Relaxed point defects in NaGeSbTe3 (Cm)

Each is one defect in a periodic cell, named by the atoms that it adds and removes. Nearby atoms may have rearranged, and its site needn't be the most stable one. Unless it was free, the lattice is the bulk crystal's, which may come from another functional.

One Te vacancy (Ge8Na8Sb8Te23, charge +2), relaxed in r2SCAN+rVV10:
47
Lattice="-2.5647 -8.6188 5.6309 -2.5647 8.6188 5.6309 -12.0518 0 -5.798" pbc="T T T"
Sb -11.312 -2.08 -2.218
Sb -11.343 2.037 -2.234
Te -9.672 -4.193 -0.91
Te -9.726 -0.007 -0.878
Te -9.678 4.18 -0.92
Na -14.552 0.026 -0.288
Na -7.305 2.11 -0.278
Na -7.328 -2.122 -0.245
Na -14.532 -4.465 -0.118
Na -14.544 4.495 -0.106
Te -5.146 -4.236 1.017
Te -5.142 4.221 1.016
Te -12.303 -6.471 1.115
Te -12.466 -2.134 1.107
Te -12.458 2.175 1.115
Te -12.302 6.5 1.108
Te -5.218 -0.01 1.171
Ge -10.642 -4.176 1.607
Ge -3.343 -2.111 1.582
Ge -3.33 2.069 1.593
Ge -10.638 4.244 1.598
Ge -10.643 0.031 1.75
Te -8.374 -6.581 2.618
Te -8.446 -2.131 2.693
Te -1.351 -0.01 2.662
Te -8.446 2.133 2.662
Te -8.377 6.616 2.651
Sb -14.001 -2.089 3.463
Sb -14.013 2.045 3.46
Sb -6.339 -4.309 3.607
Sb -6.715 0.018 3.598
Sb -6.335 4.348 3.608
Te -4.875 -6.705 4.692
Te -12.027 -0.01 4.682
Te -4.862 6.699 4.691
Te -4.599 -2.335 4.788
Te -4.599 2.349 4.782
Na -9.961 -2.374 5.346
Na -9.946 2.341 5.317
Na -16.995 0.028 5.406
Ge -5.753 -2.521 7.228
Ge -5.75 2.488 7.223
Ge -12.864 0.026 7.26
Te -3.832 -0.012 8.307
Te -3.952 -4.225 8.43
Sb -8.866 0.02 8.37
Te -3.957 4.195 8.429

One Te vacancy (Ge8Na8Sb8Te23, charge -2), loosely relaxed in r2SCAN+rVV10:
47
Lattice="-2.5647 -8.6188 5.6309 -2.5647 8.6188 5.6309 -12.0518 0 -5.798" pbc="T T T"
Te -12.826 -0.261 -2.782
Sb -10.926 1.989 -2.156
Sb -10.288 -0.731 -1.595
Te -9.428 -4.381 -1.04
Na -7.198 -2.281 -0.139
Na -7.274 2.132 -0.121
Te -12.547 2.177 0.738
Te -12.48 -6.544 0.778
Te -12.424 6.49 0.814
Te -12.61 -2.223 0.869
Ge -10.917 -0.118 1.082
Te -5.232 -0.06 1.197
Te -5.113 4.144 1.217
Ge -10.674 -4.493 1.349
Te -5.054 -4.269 1.269
Ge -10.632 4.417 1.322
Ge -3.318 -2.132 1.686
Ge -3.367 2.055 1.705
Te -8.623 -2.125 2.593
Te -15.889 -0.033 2.632
Te -8.644 2.022 2.634
Te -15.783 4.264 2.553
Te -8.711 6.368 2.604
Te -8.693 -6.424 2.661
Sb -13.652 2.265 3.365
Sb -6.783 -4.247 3.517
Sb -13.929 -2.216 3.503
Sb -6.786 4.137 3.476
Sb -6.707 -0.051 3.635
Te -11.921 -0.017 4.451
Te -11.87 -4.268 4.595
Te -4.975 -6.558 4.816
Te -4.855 2.18 4.84
Te -4.985 6.459 4.776
Te -4.848 -2.193 4.851
Na -2.623 -4.383 5.443
Na -2.615 -0.025 5.53
Na -2.611 4.389 5.484
Na -9.718 -2.107 5.551
Na -9.821 2.12 5.556
Na -2.684 8.542 5.567
Te -7.709 0.038 6.764
Ge -13.187 -0.038 6.869
Ge -5.588 -2.14 7.484
Ge -5.503 2.273 7.51
Te -3.838 -4.245 8.337
Sb -9.235 -0.046 9.049

One Te vacancy (Ge8Na8Sb8Te23, charge +1, atomic moments summing to 0.5 μB), relaxed in r2SCAN+rVV10:
47
Lattice="-2.5647 -8.6188 5.6309 -2.5647 8.6188 5.6309 -12.0518 0 -5.798" pbc="T T T"
Sb -11.34 -2.103 -2.224
Sb -11.364 2.045 -2.237
Te -9.677 -4.231 -0.92
Te -9.737 -0.014 -0.881
Te -9.682 4.224 -0.927
Na -14.494 0.025 -0.272
Na -7.361 2.123 -0.258
Na -7.35 -2.15 -0.23
Na -14.503 -4.423 -0.111
Na -14.502 4.435 -0.118
Te -5.152 -4.258 1.002
Te -5.21 -0.007 0.996
Te -5.157 4.243 1.004
Te -12.31 -6.483 1.126
Te -12.45 -2.143 1.116
Te -12.432 2.18 1.124
Te -12.314 6.514 1.118
Ge -3.351 -2.134 1.528
Ge -3.344 2.099 1.535
Ge -10.62 -4.212 1.612
Ge -10.61 4.294 1.604
Ge -10.566 0.036 1.783
Te -8.442 -6.503 2.645
Te -1.348 -0.009 2.646
Te -8.49 -2.137 2.681
Te -8.493 2.138 2.665
Te -8.442 6.526 2.658
Sb -14.021 -2.106 3.449
Sb -14.026 2.057 3.442
Sb -6.693 0.015 3.481
Sb -6.291 -4.307 3.631
Sb -6.289 4.35 3.627
Te -4.742 -6.546 4.732
Te -12.074 -0.005 4.684
Te -4.733 6.55 4.729
Te -4.608 -2.269 4.785
Te -4.615 2.283 4.773
Na -9.94 -2.285 5.388
Na -16.999 0.024 5.398
Na -9.937 2.266 5.38
Ge -5.757 -2.501 7.222
Ge -5.747 2.468 7.218
Ge -12.83 0.031 7.295
Te -3.859 -0.01 8.294
Te -3.967 -4.246 8.402
Te -3.966 4.218 8.402
Sb -9.023 0.023 8.563

One Te vacancy (Ge8Na8Sb8Te23, charge -3, atomic moments summing to 0.5 μB), relaxed in r2SCAN+rVV10:
47
Lattice="-2.5647 -8.6188 5.6309 -2.5647 8.6188 5.6309 -12.0518 0 -5.798" pbc="T T T"
Te -12.949 -0.189 -2.838
Sb -11.018 2.083 -2.149
Sb -10.354 -0.704 -1.748
Te -9.408 -4.345 -1.034
Te -9.299 4.273 -0.982
Na -7.087 -2.296 -0.102
Na -7.147 2.116 -0.058
Te -12.506 -6.484 0.646
Te -12.47 2.12 0.638
Te -12.57 -2.187 0.842
Te -12.476 6.443 0.751
Ge -10.833 -0.122 0.951
Te -5.105 4.218 1.24
Ge -10.74 -4.416 1.303
Te -5.002 -4.283 1.307
Te -5.124 -0.075 1.274
Ge -10.714 4.27 1.316
Ge -3.274 2.187 1.747
Ge -3.063 -2.231 1.765
Te -15.778 4.279 2.531
Te -8.617 -2.202 2.578
Te -15.841 -0.057 2.633
Te -8.656 2.074 2.623
Te -8.718 6.38 2.608
Te -8.707 -6.477 2.675
Sb -13.638 2.225 3.471
Sb -6.757 4.158 3.528
Sb -6.722 -4.32 3.571
Sb -13.893 -2.171 3.552
Sb -6.752 -0.077 3.575
Te -11.949 -0.02 4.526
Te -4.947 -6.539 4.847
Te -4.931 6.429 4.801
Te -4.923 -2.185 4.878
Te -4.893 2.153 4.864
Na -2.657 -4.333 5.41
Na -2.621 4.315 5.433
Na -9.739 -2.119 5.521
Na -2.664 -0.029 5.519
Na -9.805 2.15 5.541
Na -2.683 8.554 5.552
Te -7.782 0.041 6.793
Ge -13.34 -0.009 6.927
Ge -5.626 -2.165 7.538
Ge -5.54 2.327 7.527
Te -3.837 -4.226 8.295
Sb -9.373 -0.066 9.024

One Na vacancy (Ge8Na7Sb8Te24, charge -1), relaxed in r2SCAN+rVV10:
47
Lattice="-2.5647 -8.6188 5.6309 -2.5647 8.6188 5.6309 -12.0518 0 -5.798" pbc="T T T"
Sb -11.367 -2.502 -2.208
Sb -11.397 1.772 -2.239
Te -9.577 -4.32 -0.899
Te -9.567 -0.009 -0.892
Te -9.591 4.327 -0.872
Na -14.505 -4.306 -0.238
Na -7.287 -2.252 -0.186
Na -14.502 0.074 -0.246
Na -7.273 2.095 -0.222
Na -14.504 4.413 -0.234
Te -5.145 -4.374 1.026
Te -5.157 -0.057 1.027
Te -5.15 4.276 1.036
Te -12.394 -6.371 1.083
Te -12.469 -2.133 1.051
Te -12.452 2.2 1.096
Te -12.449 6.583 1.07
Ge -10.491 -8.272 1.638
Ge -10.545 -4.004 1.635
Ge -3.237 -2.507 1.604
Ge -3.188 1.775 1.6
Ge -10.488 0.336 1.67
Ge -10.54 4.732 1.665
Te -8.548 -6.313 2.606
Te -1.297 -0.129 2.618
Te -8.569 2.273 2.597
Te -8.56 6.597 2.641
Te -8.522 -2.047 2.655
Te -1.344 4.184 2.686
Sb -6.511 -8.235 3.435
Sb -13.953 -2.512 3.418
Sb -14.016 1.754 3.415
Sb -6.451 -4.004 3.51
Sb -6.569 0.337 3.451
Sb -6.456 4.72 3.508
Te -4.688 -6.487 4.735
Te -12.143 -0.019 4.718
Te -4.693 2.17 4.722
Te -4.658 -2.165 4.755
Te -4.698 6.528 4.755
Na -9.844 -2.232 5.434
Na -9.863 2.076 5.388
Te -7.699 -0.036 6.635
Ge -5.764 -2.511 7.228
Ge -5.725 1.796 7.223
Te -3.894 4.202 8.31
Te -3.951 -0.139 8.365

One Sb vacancy (Ge8Na8Sb7Te24, charge -3), relaxed in r2SCAN+rVV10:
47
Lattice="-2.5647 -8.6188 5.6309 -2.5647 8.6188 5.6309 -12.0518 0 -5.798" pbc="T T T"
Sb -11.443 -2.134 -2.085
Sb -11.443 2.171 -2.085
Te -9.657 -4.431 -0.853
Te -9.654 4.433 -0.86
Te -9.638 0.005 -0.785
Na -7.405 -2.187 -0.234
Na -14.414 -0.003 -0.172
Na -7.405 2.19 -0.231
Na -14.515 -4.481 -0.147
Na -14.51 4.468 -0.145
Te -5.239 -0.002 0.849
Te -12.47 -2.201 1.096
Te -12.469 2.184 1.099
Te -12.3 -6.559 1.285
Te -12.296 6.528 1.283
Ge -3.461 -2.161 1.373
Ge -3.463 2.17 1.373
Ge -10.34 -4.572 1.805
Ge -10.566 -0.01 1.773
Ge -10.332 4.529 1.799
Te -8.457 -6.449 2.671
Te -8.488 -2.127 2.692
Te -1.26 0.004 2.683
Te -8.491 2.104 2.694
Te -8.46 6.421 2.668
Te -1.333 -4.254 2.763
Te -1.338 4.262 2.761
Sb -14.065 -2.164 3.352
Sb -14.06 2.195 3.359
Sb -6.629 -0.011 3.523
Sb -6.232 -4.405 3.572
Sb -6.227 4.388 3.573
Te -4.7 -6.574 4.645
Te -4.701 6.561 4.642
Te -4.526 -2.219 4.669
Te -12.246 -0.001 4.739
Te -4.523 2.212 4.668
Na -9.948 -2.066 5.4
Na -9.952 2.077 5.401
Na -16.935 -0.015 5.454
Te -7.758 -4.274 6.488
Te -7.687 0.001 6.462
Te -7.758 4.273 6.488
Ge -5.903 -2.084 6.994
Ge -5.909 2.097 6.99
Ge -12.752 -0.024 7.409
Te -4.012 0.001 8.295

One Sb vacancy (Ge8Na8Sb7Te24, charge -4, atomic moments summing to 0.5 μB), relaxed in r2SCAN+rVV10:
47
Lattice="-2.5647 -8.6188 5.6309 -2.5647 8.6188 5.6309 -12.0518 0 -5.798" pbc="T T T"
Sb -11.438 -2.135 -2.09
Sb -11.43 2.165 -2.086
Te -9.627 4.425 -0.853
Te -9.631 -4.423 -0.849
Te -9.619 0.002 -0.791
Na -14.539 -4.495 -0.15
Na -7.369 -2.185 -0.213
Na -14.456 -0.003 -0.184
Na -7.368 2.194 -0.202
Na -14.536 4.48 -0.152
Te -5.218 -0.001 0.884
Te -12.488 -2.197 1.078
Te -12.487 2.182 1.077
Te -12.316 -6.56 1.267
Te -12.316 6.532 1.267
Ge -3.418 -2.174 1.36
Ge -3.419 2.179 1.363
Ge -10.332 -4.568 1.796
Ge -10.549 -0.008 1.767
Ge -10.327 4.525 1.793
Te -8.469 -6.451 2.675
Te -8.485 -2.115 2.693
Te -1.253 0.007 2.706
Te -8.489 2.101 2.698
Te -8.47 6.422 2.668
Te -1.331 -4.257 2.771
Te -1.331 4.264 2.771
Sb -14.07 -2.154 3.343
Sb -14.065 2.182 3.349
Sb -6.311 -4.388 3.602
Sb -6.571 -0.011 3.567
Sb -6.302 4.369 3.604
Te -4.713 -6.563 4.627
Te -4.713 6.554 4.623
Te -4.554 -2.207 4.687
Te -12.221 0.001 4.735
Te -4.553 2.197 4.69
Na -9.914 -2.085 5.417
Na -17 -0.009 5.445
Na -9.917 2.091 5.424
Te -7.706 -4.295 6.404
Te -7.708 4.295 6.403
Te -7.701 -0.002 6.477
Ge -5.93 -2.135 7.01
Ge -5.938 2.14 7.01
Ge -12.78 -0.022 7.389
Te -3.988 0.003 8.32

One Ge vacancy (Ge7Na8Sb8Te24, charge -2), loosely relaxed in r2SCAN+rVV10:
47
Lattice="-2.5647 -8.6188 5.6309 -2.5647 8.6188 5.6309 -12.0518 0 -5.798" pbc="T T T"
Te -13.248 0.003 -3.074
Sb -11.262 2.16 -2.253
Sb -11.249 -2.138 -2.237
Te -9.507 -4.359 -0.94
Te -9.598 -0.001 -0.885
Te -9.512 4.359 -0.938
Na -14.48 -4.517 -0.183
Na -7.292 -2.141 -0.179
Na -7.291 2.145 -0.184
Na -14.479 4.521 -0.183
Te -12.524 -2.19 0.914
Te -12.522 2.196 0.915
Te -12.192 -6.654 1.093
Te -5.147 -4.336 1.087
Te -5.147 0.003 1.138
Te -5.148 4.338 1.086
Te -12.172 6.683 1.091
Ge -10.694 -4.382 1.501
Ge -10.692 4.398 1.509
Ge -3.312 -2.173 1.678
Ge -10.8 -0.005 1.717
Ge -3.304 2.191 1.684
Te -8.52 -6.432 2.651
Te -8.522 -2.1 2.67
Te -8.516 2.102 2.668
Te -8.517 6.435 2.658
Sb -13.89 -2.148 3.395
Sb -13.903 2.164 3.392
Sb -6.607 -4.377 3.481
Sb -6.604 4.378 3.484
Sb -6.57 0.002 3.56
Te -12.138 -0.008 4.503
Te -4.821 -6.513 4.792
Te -4.668 -2.209 4.762
Te -4.666 2.212 4.764
Te -4.817 6.52 4.792
Na -9.857 -2.064 5.446
Na -17.074 0.004 5.404
Na -9.857 2.066 5.442
Na -2.558 0.002 5.522
Te -7.626 0.001 6.699
Ge -5.708 -2.192 7.22
Ge -5.699 2.208 7.225
Te -3.877 -4.338 8.366
Te -3.837 0.001 8.369
Te -3.876 4.336 8.366
Sb -9.099 0.003 9.064

One interstitial Te atom (Ge8Na8Sb8Te25, charge -2), relaxed in r2SCAN+rVV10:
49
Lattice="-2.5647 -8.6188 5.6309 -2.5647 8.6188 5.6309 -12.0518 0 -5.798" pbc="T T T"
Sb -11.731 -2.073 -2.269
Sb -11.499 2.053 -2.199
Te -9.667 -0.005 -1.001
Te -9.837 3.831 -0.476
Na -7.219 -1.991 -0.316
Na -14.544 -4.449 -0.161
Na -14.58 -8.551 -0.098
Na -14.556 0.026 -0.095
Na -7.344 2.006 -0.118
Na -14.387 4.252 -0.073
Te -12.5 -2.311 0.429
Te -5.096 0.072 0.886
Te -12.479 6.57 0.909
Te -12.44 -6.508 1.142
Te -12.411 2.01 1.126
Ge -10.232 -4.839 1.359
Ge -10.882 -0.297 1.389
Ge -3.574 2.278 1.377
Ge -3.276 -2.163 1.501
Ge -10.572 4.772 2.049
Te -8.456 6.487 2.539
Te -8.124 -1.994 2.62
Te -15.851 -4.207 2.682
Te -1.564 -0.05 2.72
Te -15.854 0.094 2.741
Te -8.54 -6.45 2.77
Te -8.341 2.094 2.812
Te -11.438 -3.218 3.164
Sb -13.785 2.189 3.547
Sb -6.351 -4.084 3.556
Sb -6.481 4.206 3.558
Sb -6.386 0.095 3.651
Sb -14.217 -2.062 3.818
Te -11.805 4.448 4.449
Te -4.644 -6.464 4.676
Te -4.567 2.295 4.721
Te -4.541 6.477 4.726
Te -4.572 -2.218 4.837
Te -12.069 0.243 4.823
Na -9.704 -1.898 5.33
Na -9.799 2.243 5.537
Te -7.812 -4.258 6.329
Te -7.689 4.363 6.38
Te -7.648 0.035 6.541
Ge -6.073 -2.217 7.116
Ge -6.008 2.315 7.059
Ge -12.943 0.129 7.393
Te -3.99 4.322 8.326
Sb -8.761 -0.029 9.371

One interstitial Te atom (Ge8Na8Sb8Te25, charge -1, atomic moments summing to 0.5 μB), relaxed in r2SCAN+rVV10:
49
Lattice="-2.5647 -8.6188 5.6309 -2.5647 8.6188 5.6309 -12.0518 0 -5.798" pbc="T T T"
Sb -11.689 -2.061 -2.232
Sb -11.466 2.054 -2.198
Te -9.678 -0.022 -0.994
Te -9.827 3.803 -0.467
Na -7.199 -2.005 -0.315
Na -14.539 -4.472 -0.211
Na -14.604 -8.53 -0.117
Na -14.583 0.023 -0.097
Na -7.321 2.003 -0.122
Na -14.356 4.243 -0.116
Te -12.519 -2.314 0.444
Te -5.088 0.099 0.93
Te -12.504 6.61 0.897
Te -12.423 -6.495 1.126
Te -12.418 2.01 1.109
Ge -10.236 -4.794 1.365
Ge -10.913 -0.296 1.401
Ge -3.497 2.27 1.406
Ge -3.184 -2.166 1.524
Ge -10.663 4.78 2.011
Te -8.495 6.442 2.532
Te -8.158 -1.975 2.604
Te -15.811 -4.201 2.654
Te -1.542 -0.051 2.735
Te -15.869 0.105 2.73
Te -8.561 -6.457 2.755
Te -8.356 2.05 2.807
Te -11.445 -3.206 3.203
Sb -6.43 -4.08 3.534
Sb -13.776 2.195 3.539
Sb -6.338 0.095 3.584
Sb -6.556 4.21 3.555
Sb -14.222 -2.036 3.815
Te -11.829 4.457 4.436
Te -4.683 -6.481 4.66
Te -4.583 2.296 4.749
Te -4.542 6.465 4.703
Te -4.584 -2.257 4.811
Te -12.064 0.254 4.799
Na -9.698 -1.907 5.36
Na -9.813 2.274 5.521
Te -7.814 -4.27 6.462
Te -7.694 4.354 6.495
Te -7.629 0.011 6.584
Ge -5.997 -2.227 7.136
Ge -5.936 2.328 7.125
Ge -12.979 0.165 7.351
Te -3.975 4.337 8.294
Sb -8.753 -0.06 9.277

One interstitial Na atom (Ge8Na9Sb8Te24, charge +1), relaxed in r2SCAN+rVV10:
49
Lattice="-2.5647 -8.6188 5.6309 -2.5647 8.6188 5.6309 -12.0518 0 -5.798" pbc="T T T"
Sb -11.413 -2.126 -2.277
Sb -11.433 2.177 -2.168
Te -9.672 -4.308 -0.967
Te -9.653 -0.102 -0.945
Te -9.624 4.306 -0.849
Na -7.321 -2.229 -0.252
Na -14.446 0.01 -0.316
Na -14.526 4.309 -0.161
Na -14.523 -4.313 -0.141
Na -7.345 1.729 -0.138
Te -5.065 -4.305 0.995
Te -12.45 2.18 1.032
Te -5.2 4.308 1.038
Te -12.445 6.429 1.03
Te -12.432 -6.498 1.11
Te -12.428 -2.135 1.111
Te -5.094 -0.036 1.084
Ge -10.778 -4.322 1.45
Ge -3.161 -2.244 1.531
Ge -3.377 2.181 1.631
Ge -10.711 4.297 1.622
Ge -10.455 -0.066 1.661
Te -8.507 -6.681 2.58
Te -8.502 -1.953 2.569
Te -1.271 0.038 2.617
Te -8.487 2.204 2.67
Te -8.485 6.4 2.655
Te -1.395 -4.305 2.767
Sb -6.619 0.09 3.422
Sb -13.983 2.155 3.353
Sb -13.993 -2.153 3.465
Sb -6.064 -4.321 3.645
Sb -6.403 4.294 3.609
Na -9.29 -4.312 4.035
Te -12.221 0.106 4.684
Te -4.608 2.173 4.715
Te -4.612 6.439 4.712
Te -4.691 -6.477 4.828
Te -4.694 -2.151 4.824
Na -17.014 -0.035 5.316
Na -9.898 2.247 5.397
Na -9.907 -1.723 5.484
Te -7.66 0.042 6.716
Ge -5.721 2.27 7.164
Ge -5.944 -2.163 7.259
Ge -13.015 0.04 7.293
Te -3.837 -0.038 8.248
Te -3.845 -4.308 8.418
Sb -9.184 -0.116 9.049

One interstitial Sb atom (Ge8Na8Sb9Te24, charge +3), loosely relaxed in r2SCAN+rVV10:
49
Lattice="-2.5647 -8.6188 5.6309 -2.5647 8.6188 5.6309 -12.0518 0 -5.798" pbc="T T T"
Te -13.238 -0.045 -3.039
Sb -11.309 -2.052 -2.114
Sb -11.22 2.227 -2.041
Te -9.556 0.052 -0.828
Te -9.615 4.337 -0.768
Na -7.237 -2.145 -0.303
Na -14.464 4.521 -0.152
Na -14.565 8.514 -0.204
Na -7.313 2.23 -0.121
Te -13.083 -2.257 0.499
Te -12.374 -6.532 1.123
Te -12.506 2.148 1.056
Te -5.059 4.229 1.05
Te -12.345 6.551 1.142
Te -5.117 -4.243 1.15
Te -5.098 0.058 1.225
Ge -10.296 -4.885 1.297
Ge -3.218 2.055 1.631
Ge -10.522 0.37 1.687
Ge -10.689 4.364 1.751
Ge -3.317 -2.072 1.886
Sb -10.997 -2.584 2.507
Te -8.619 6.382 2.542
Te -8.138 -2.035 2.587
Te -8.583 -6.33 2.711
Te -8.574 2.076 2.704
Te -1.348 4.257 2.8
Sb -14.252 -2.089 3.044
Sb -6.552 4.436 3.418
Sb -13.933 2.089 3.461
Sb -6.448 -4.269 3.604
Sb -6.433 0.232 3.71
Te -11.902 4.176 4.549
Te -4.83 -6.692 4.726
Te -12.137 -0.05 4.675
Te -4.615 -2.196 4.789
Te -4.764 2.439 4.827
Te -4.971 6.476 4.844
Na -2.621 -4.7 5.522
Na -9.66 -2.128 5.483
Na -2.637 0.262 5.486
Na -9.787 2.002 5.537
Te -7.61 -0.089 6.67
Ge -5.796 -2.26 7.203
Ge -12.983 -0.035 7.207
Ge -5.802 2.424 7.35
Te -3.987 0.068 8.373
Te -3.817 4.286 8.364
Sb -9.054 -0.146 9.037

One interstitial Ge atom (Ge9Na8Sb8Te24, charge +4), loosely relaxed in r2SCAN+rVV10:
49
Lattice="-2.5647 -8.6188 5.6309 -2.5647 8.6188 5.6309 -12.0518 0 -5.798" pbc="T T T"
Sb -11.474 -2.165 -2.423
Sb -11.528 2.118 -2.341
Te -9.449 4.278 -1.045
Te -9.584 -4.308 -0.792
Te -9.583 -0.006 -0.793
Na -14.514 -4.359 -0.313
Na -14.516 0.056 -0.314
Na -6.943 -2.156 -0.094
Na -7.223 2.172 -0.079
Ge -9.972 -2.158 0.649
Te -12.421 6.464 0.941
Te -12.46 -6.74 0.994
Te -12.562 -2.148 0.989
Te -12.457 2.433 0.994
Te -5.114 -4.456 1.092
Te -5.111 0.139 1.094
Ge -10.482 4.456 1.493
Ge -3.564 -2.164 1.744
Ge -3.2 2.291 1.663
Ge -10.611 -4.922 1.784
Ge -10.608 0.613 1.782
Te -15.804 -4.327 2.523
Te -15.806 0.008 2.521
Te -1.305 -0.035 2.615
Te -8.63 -6.56 2.703
Te -8.485 -2.151 2.739
Te -8.628 2.254 2.702
Te -8.549 6.466 2.651
Sb -14.088 2.174 3.29
Sb -6.509 -4.502 3.513
Sb -6.507 0.197 3.513
Sb -6.502 4.428 3.496
Sb -13.634 -2.168 3.581
Te -4.732 -2.155 4.631
Te -12.02 0.027 4.584
Te -4.772 -6.485 4.758
Te -4.772 2.177 4.758
Te -4.924 6.464 4.852
Na -2.533 4.425 5.425
Na -9.88 -2.157 5.451
Na -9.795 2.123 5.555
Te -7.571 -4.189 6.741
Te -7.569 -0.129 6.741
Ge -5.658 -2.163 7.148
Ge -13.05 -0.142 7.123
Ge -5.761 2.002 7.295
Te -3.869 4.336 8.246
Sb -9.065 -0.113 9.131
Na -5.096 -0.116 11.056

One interstitial Ge atom (Ge9Na8Sb8Te24, charge +2), loosely relaxed in r2SCAN+rVV10:
49
Lattice="-2.5647 -8.6188 5.6309 -2.5647 8.6188 5.6309 -12.0518 0 -5.798" pbc="T T T"
Sb -11.655 1.911 -2.257
Sb -11.372 -2.239 -2.078
Te -9.721 0.095 -0.914
Te -9.993 4.308 -0.865
Na -14.523 -4.328 -0.303
Na -7.522 2.302 -0.307
Na -14.402 4.29 -0.261
Na -7.29 -1.872 -0.209
Te -12.658 -6.733 1.033
Te -5.301 -4.303 0.981
Te -12.654 -1.894 1.015
Te -5.145 0.12 1.017
Te -12.369 2.244 1.212
Te -12.368 6.335 1.193
Ge -9.567 -4.317 1.442
Ge -3.265 2.346 1.517
Ge -3.528 -2.143 1.583
Ge -10.628 0.097 1.637
Ge -10.635 8.453 1.643
Ge -10.462 4.258 1.931
Ge -11.894 -4.314 2.174
Te -8.487 2.106 2.636
Te -8.491 6.478 2.64
Te -8.505 -6.414 2.674
Te -8.51 -2.221 2.675
Te -1.368 -0.276 2.807
Sb -14.193 -1.872 3.376
Sb -6.635 4.272 3.36
Sb -6.444 -4.348 3.544
Sb -6.341 0.103 3.553
Sb -13.948 2.285 3.565
Te -11.582 4.319 4.493
Te -4.666 -6.493 4.704
Te -4.66 -2.128 4.707
Te -12.286 -0.082 4.724
Te -4.814 2.217 4.791
Te -4.813 6.381 4.797
Na -10.092 -2.272 5.328
Na -9.856 1.901 5.42
Na -2.594 0.195 5.618
Na -2.589 8.413 5.616
Te -7.732 -4.287 6.568
Te -7.715 -0.101 6.641
Ge -5.845 -2.273 7.145
Ge -6.083 2.191 7.217
Te -3.933 -4.302 8.271
Te -3.797 4.317 8.284
Te -3.923 0.292 8.444
Sb -8.936 -0.185 9.17

One interstitial Ge atom (Ge9Na8Sb8Te24, charge +3, atomic moments summing to 0.6 μB), loosely relaxed in r2SCAN+rVV10:
49
Lattice="-2.5647 -8.6188 5.6309 -2.5647 8.6188 5.6309 -12.0518 0 -5.798" pbc="T T T"
Sb -11.488 -2.177 -2.377
Sb -11.397 2.143 -2.237
Te -9.493 4.317 -1.073
Te -9.509 -4.441 -0.865
Te -9.504 0.095 -0.845
Na -14.53 -4.383 -0.29
Na -14.538 0.1 -0.3
Na -6.981 -2.16 -0.121
Na -7.225 2.238 -0.072
Ge -10.013 -2.178 0.602
Te -12.465 -6.7 0.969
Te -12.661 -2.111 0.959
Te -12.46 2.403 0.961
Te -12.421 6.466 0.974
Te -5.113 -4.426 1.115
Te -5.109 0.106 1.112
Te -5.016 4.414 1.112
Ge -10.514 4.425 1.467
Ge -10.566 -4.902 1.683
Ge -10.571 0.593 1.69
Ge -3.244 2.255 1.657
Ge -3.483 -2.169 1.755
Te -15.847 0.017 2.544
Te -15.838 -4.345 2.555
Te -8.534 6.471 2.634
Te -8.609 -6.505 2.721
Te -8.442 -2.14 2.731
Te -1.238 -0.034 2.661
Te -8.602 2.206 2.722
Sb -13.959 2.133 3.384
Sb -6.51 -4.429 3.54
Sb -13.849 -2.172 3.489
Sb -6.506 0.138 3.542
Sb -6.527 4.411 3.475
Te -12.068 -0.011 4.563
Te -4.682 -2.152 4.666
Te -4.781 -6.497 4.774
Te -4.782 2.201 4.778
Te -4.934 6.47 4.835
Na -9.868 -2.158 5.437
Na -2.563 4.431 5.448
Na -9.79 2.054 5.56
Te -7.581 -0.123 6.742
Ge -13.088 -0.106 7.103
Ge -5.593 -2.166 7.196
Ge -5.811 2.026 7.291
Te -3.814 4.328 8.287
Sb -9.081 -0.099 9.112
Na -5.127 -0.106 11.075

Te in place of one Na atom (Ge8Na7Sb8Te25, charge +1), loosely relaxed in r2SCAN+rVV10:
48
Lattice="-2.5647 -8.6188 5.6309 -2.5647 8.6188 5.6309 -12.0518 0 -5.798" pbc="T T T"
Te -13.15 0 -3.2
Sb -11.234 -2.136 -2.183
Sb -11.221 2.129 -2.171
Te -9.524 -4.35 -0.911
Te -9.559 0.002 -0.888
Te -9.519 4.347 -0.92
Na -14.568 -4.472 -0.219
Na -7.26 -2.138 -0.155
Na -14.568 4.464 -0.218
Na -7.262 2.135 -0.15
Te -12.489 -2.257 0.983
Te -12.484 2.266 0.985
Te -12.267 -6.413 1.081
Te -5.091 -4.273 1.105
Te -5.119 -0.003 1.133
Te -5.092 4.271 1.108
Te -12.254 6.404 1.088
Ge -10.53 -4.307 1.599
Ge -3.298 -2.178 1.644
Ge -10.68 -0.004 1.618
Ge -3.305 2.177 1.645
Ge -10.522 4.292 1.591
Te -15.865 -4.332 2.616
Te -8.638 -2.009 2.63
Te -8.631 2.02 2.641
Te -15.86 4.335 2.617
Te -8.545 -6.424 2.673
Te -8.537 6.429 2.669
Sb -13.905 -2.221 3.403
Sb -13.886 2.225 3.411
Sb -6.641 -4.275 3.474
Sb -6.599 -0.004 3.523
Sb -6.641 4.267 3.476
Te -12.042 -0.001 4.589
Te -4.956 -6.303 4.687
Te -4.942 6.318 4.689
Te -4.743 -2.194 4.77
Te -4.745 2.196 4.77
Na -2.495 -0.001 5.418
Na -9.795 -2.117 5.469
Na -9.801 2.113 5.477
Te -7.623 0.004 6.713
Ge -13.021 -0.004 7.1
Ge -5.758 -2.233 7.273
Ge -5.767 2.23 7.269
Te -3.843 0.001 8.348
Sb -9.18 -0.001 9.029
Te -5.13 -0.002 11.01
